Relaxed surfaces of Sm6OsO12 (R-3)

Miller indices refer to the conventional cell with roughly a = 10.0 Å, c = 9.6 Å. A slab's termination, or an adsorbate's site, needn't be the most stable one. Unless it was free, the lattice is the bulk crystal's, which may come from another functional.

A (0001) slab (48 O, 4 Os and 24 Sm atoms, net moment 8 μB), relaxed in r2SCAN:
76
Lattice="9.9378 0 0 -4.9364 8.6956 0 0 0 27.1189" pbc="T T F"
O 0.577 1.534 7.894
O -3.774 7.498 7.859
O 3.486 8.34 7.868
O 6.95 3.187 8.144
O 3.73 4.467 8.085
O 4.231 0.992 8.176
Sm 2.736 2.572 8.631
Sm 6.407 1.1 8.701
Sm 5.814 5.068 8.668
Os -4.92 8.669 8.759
Sm -0.877 3.464 9.054
Sm 2.429 6.129 9.068
Sm -1.51 7.708 9.055
O -1.958 5.511 9.341
O 0.793 7.655 9.319
O 1.251 4.176 9.355
O 8.805 1.214 9.844
O 4.514 7.021 9.822
O 1.419 0.245 9.985
O 6.094 1.559 10.926
O 3.279 2.517 10.897
O 5.536 4.497 10.91
O -0.784 3.788 11.269
O 2.093 6.064 11.278
O -1.29 7.473 11.257
Sm 1.511 3.928 11.789
Sm -2.294 5.39 11.775
Sm 0.851 7.988 11.773
Os 4.966 2.869 11.978
Sm 2.309 0.405 12.238
Sm 8.402 1.79 12.168
Sm 4.212 6.408 12.162
O 0.745 1.958 12.641
O -3.62 7.033 12.64
O 2.952 8.329 12.597
O 4.456 1.27 13.023
O 6.598 3.231 13.01
O 3.835 4.119 12.99
O 1.15 4.516 14.128
O -1.613 5.404 14.109
O 0.529 7.365 14.096
O 2.033 0.306 14.522
O 8.605 1.602 14.479
O 4.24 6.677 14.478
Sm 2.676 8.23 14.881
Sm 0.773 2.227 14.957
Sm -3.417 6.845 14.951
Os 0.019 5.766 15.141
Sm 4.134 0.647 15.346
Sm 7.279 3.245 15.344
Sm 3.474 4.707 15.329
O 2.892 2.571 15.841
O 6.275 1.162 15.862
O 5.769 4.847 15.85
O -0.551 4.138 16.209
O 1.706 6.118 16.222
O -1.109 7.076 16.192
O 3.566 8.39 17.134
O 0.471 1.614 17.297
O -3.82 7.421 17.275
O 4.193 0.98 17.8
O 6.943 3.124 17.778
O 3.734 4.459 17.764
Sm 6.495 0.927 18.064
Sm 2.556 2.506 18.051
Sm 5.862 5.171 18.065
Sm -1.422 7.535 18.418
Os 4.969 8.662 18.36
Sm -0.829 3.567 18.45
Sm 2.249 6.063 18.488
O 0.754 7.643 18.943
O 1.255 4.168 19.034
O -1.964 5.448 18.975
O 4.408 7.101 19.224
O 1.499 0.295 19.251
O 8.759 1.137 19.26

A (21-31) slab (48 O, 4 Os and 24 Sm atoms, net moment 8 μB), relaxed in r2SCAN:
76
Lattice="6.5633 0 0 2.8876 13.4723 0 0 0 27.1399" pbc="T T F"
O 6.591 7.788 7.819
O 3.121 9.541 7.981
O 6.234 11.778 8.041
O 3.093 5.952 8.171
O 0.567 0.278 8.542
O 2.815 1.765 8.494
Sm 4.489 7.769 8.518
Sm 7.442 9.806 8.558
Sm 7.521 13.391 8.808
Sm 4.151 11.291 8.947
Sm 4.01 4.117 8.997
Os 1.105 1.948 9.135
Sm 7.654 6.261 9.102
O 5.769 2.395 9.29
O 1.572 3.792 9.497
O 5.484 5.775 9.576
O 8.466 11.557 9.66
O 5.377 9.503 9.804
O 8.203 8.247 10.309
O 4.231 0.142 10.947
O 1.076 1.646 10.981
O 4.063 4.014 11.182
O 4.12 11.728 11.214
O 1.349 5.937 11.542
Sm 5.248 2.05 11.773
O 3.755 7.394 11.847
Sm 5.522 5.741 11.914
Sm 8.478 11.831 11.955
Sm 2.002 3.688 12.095
Os 1.955 7.789 12.09
Sm 4.957 9.756 12.053
Sm 5.183 13.389 12.294
O 6.61 8.04 12.508
O 2.532 9.598 12.555
O 6.374 3.723 12.783
O 6.4 11.5 12.767
O 3.3 1.915 12.957
O 6.422 0.36 13.121
O 2.077 7.405 14.019
O 5.198 5.85 14.182
O 2.125 4.042 14.357
O 4.987 9.736 14.372
O 8.855 11.639 14.585
O 4.776 13.197 14.632
Sm 6.203 7.848 14.846
Sm 6.496 4.076 15.045
Sm 6.43 11.481 15.087
Os 9.432 13.448 15.05
Sm 2.977 2.023 15.226
Sm 2.908 9.406 15.185
O 4.744 0.371 15.293
Sm 3.25 5.715 15.367
O 0.586 1.828 15.598
O 7.266 9.509 15.926
O 4.436 3.751 15.958
O 7.422 6.119 16.159
O 4.267 7.622 16.193
O 3.183 12.99 16.831
O 6.009 11.734 17.336
O 2.92 9.68 17.48
O 3.015 1.99 17.563
O 6.927 3.973 17.643
O 2.73 5.37 17.85
Sm 0.844 1.504 18.038
Os 7.394 5.817 18.004
Sm 4.489 3.648 18.143
Sm 7.235 9.946 18.193
Sm 3.865 7.846 18.331
O 5.684 5.999 18.646
O 7.932 7.486 18.598
Sm 3.944 11.431 18.581
Sm 6.897 13.468 18.622
O 5.406 1.813 18.969
O 5.152 9.459 19.099
O 8.265 11.696 19.159
O 4.795 13.449 19.321
